Relaxed surfaces of C3Ti2Al2O (P-3m1)

Miller indices refer to the conventional cell with roughly a = 3.1 Å, c = 9.9 Å. A slab's termination, or an adsorbate's site, needn't be the most stable one. Unless it was free, the lattice is the bulk crystal's, which may come from another functional.

A (01-12) slab (10 Al, 15 C, 5 O and 10 Ti atoms), relaxed in r2SCAN:
40
Lattice="3.108 0 0 0 11.6337 0 0 0 25.7908" pbc="T T F"
Al 0 6.016 7.719
O 0 4.334 7.779
C 1.554 7.233 7.812
Ti 0 8.794 8.127
C 1.554 10.248 8.251
Ti 0 0.144 8.477
C 1.554 1.576 8.532
Al 0 2.883 8.668
Al 1.554 7.293 9.877
C 0 8.525 10.201
O 1.554 5.691 10.363
Ti 1.554 10.093 10.405
C 0 11.582 10.554
Ti 1.554 1.509 10.696
C 0 3.003 10.817
Al 1.554 4.232 11.188
Al 0 8.593 12.229
C 1.554 9.828 12.568
Ti 0 11.388 12.717
C 1.554 1.245 12.895
O 0 7.062 12.895
Ti 0 2.736 13.074
C 1.554 4.296 13.222
Al 0 5.532 13.562
Al 1.554 9.893 14.603
C 0 11.122 14.974
Ti 1.554 0.982 15.095
C 0 2.543 15.237
Ti 1.554 4.032 15.385
O 1.554 8.434 15.428
C 0 5.599 15.59
Al 1.554 6.832 15.913
Al 0 11.242 17.123
C 1.554 0.915 17.259
Ti 0 2.347 17.314
C 1.554 3.876 17.54
Ti 0 5.331 17.664
C 1.554 6.892 17.979
O 0 9.79 18.012
Al 0 8.109 18.071

A (0001) slab (8 Al, 12 C, 4 O and 8 Ti atoms), relaxed in r2SCAN:
32
Lattice="3.108 0 0 0 5.3832 0 0 0 35.3267" pbc="T T F"
O 0 3.781 7.968
Al 1.554 2.95 8.846
Al 0 5.216 9.096
C 0 1.745 9.792
C 1.554 4.5 10.14
Ti 1.554 0.911 11.215
Ti 0 3.599 11.319
C 0 0.012 12.507
C 1.554 2.677 12.501
Ti 0 1.788 13.738
Ti 1.554 4.501 13.782
C 1.554 0.894 15.029
C 0 3.592 15.028
Al 0 0.003 15.998
Al 1.554 2.689 15.987
O 0 0.002 17.668
O 1.554 2.69 17.658
Al 0 0.002 19.34
Al 1.554 2.689 19.329
C 0 1.797 20.298
C 1.554 4.483 20.298
Ti 0 3.574 21.545
Ti 1.554 0.903 21.588
C 0 0.014 22.825
C 1.554 2.679 22.82
Ti 1.554 4.475 24.008
Ti 0 1.781 24.112
C 0 3.574 25.187
C 1.554 0.947 25.535
Al 1.554 2.858 26.23
Al 0 5.124 26.481
O 1.554 4.294 27.359

A (01-13) slab (20 Al, 30 C, 10 O and 20 Ti atoms), relaxed in r2SCAN with the first 22 atoms held:
80
Lattice="6.2159 0 0 -1.554 13.0983 0 0 0 25.2964" pbc="T T F"
C 1.554 10.006 10.671
C 4.662 10.006 10.671
O 0 7.379 11.589
O 3.108 7.379 11.589
C 1.554 4.752 12.506
C 4.662 4.752 12.506
C 1.554 1.659 12.648
C 4.662 1.659 12.648
Ti 0 3.196 12.585
Ti 3.108 3.196 12.585
Al 0 6.063 12.619
Al 3.108 6.063 12.619
Ti 0 0.123 12.712
Ti 3.108 0.123 12.712
Al 1.554 10.354 12.678
Al 4.662 10.354 12.678
C 0 11.665 12.79
C 3.108 11.665 12.79
O 1.554 9.038 13.708
O 4.662 9.038 13.708
C 0 6.411 14.625
C 3.108 6.411 14.625
O 1.553 3.47 7.586
C 4.662 1.441 8.197
Al 0.181 2.601 8.303
Al 2.926 2.601 8.302
C 1.554 1.092 8.445
C 0.001 11.379 8.474
C 3.107 11.408 8.492
Ti 1.574 12.947 8.48
Ti 4.643 12.945 8.48
Al 4.66 7.134 8.642
Al 1.556 7.176 8.645
C -0.011 8.334 8.564
C 3.118 8.339 8.559
Ti 1.546 9.961 8.604
Ti 4.67 9.952 8.603
O 4.661 5.507 9.112
O 1.556 5.702 9.414
C 0 3.081 10.331
C 3.107 3.081 10.332
Al 1.554 4.362 10.433
Al 4.662 4.389 10.417
Ti 1.554 1.502 10.505
Ti 4.662 1.598 10.475
Al 0 8.715 10.579
Al 3.108 8.719 10.577
Ti 3.108 11.603 10.64
C 1.576 13.09 10.562
C 4.64 13.09 10.562
Ti -0.001 11.565 10.654
Ti 1.555 4.852 14.642
C -0.022 3.326 14.734
C 3.13 3.327 14.735
Ti 4.662 4.813 14.656
Al 1.554 7.702 14.718
Al 4.662 7.698 14.719
Ti 4.662 1.721 14.821
Ti 1.554 1.817 14.792
Al 3.108 12.028 14.879
Al 0 12.055 14.863
C 0.001 0.237 14.965
C 3.108 0.237 14.965
O -0.002 10.715 15.883
O 3.109 10.91 16.184
Ti 0.008 6.456 16.693
Ti 3.099 6.465 16.693
C 1.565 8.083 16.733
C 4.651 8.078 16.738
Al -0.002 9.241 16.652
Al 3.11 9.283 16.655
Ti -0.02 3.47 16.816
Ti 3.127 3.472 16.816
C 1.553 5.038 16.822
C 4.663 5.009 16.805
C 1.554 2.226 16.851
Al 0.182 0.717 16.994
Al 2.927 0.718 16.994
C 4.662 1.877 17.099
O 0.001 12.947 17.71
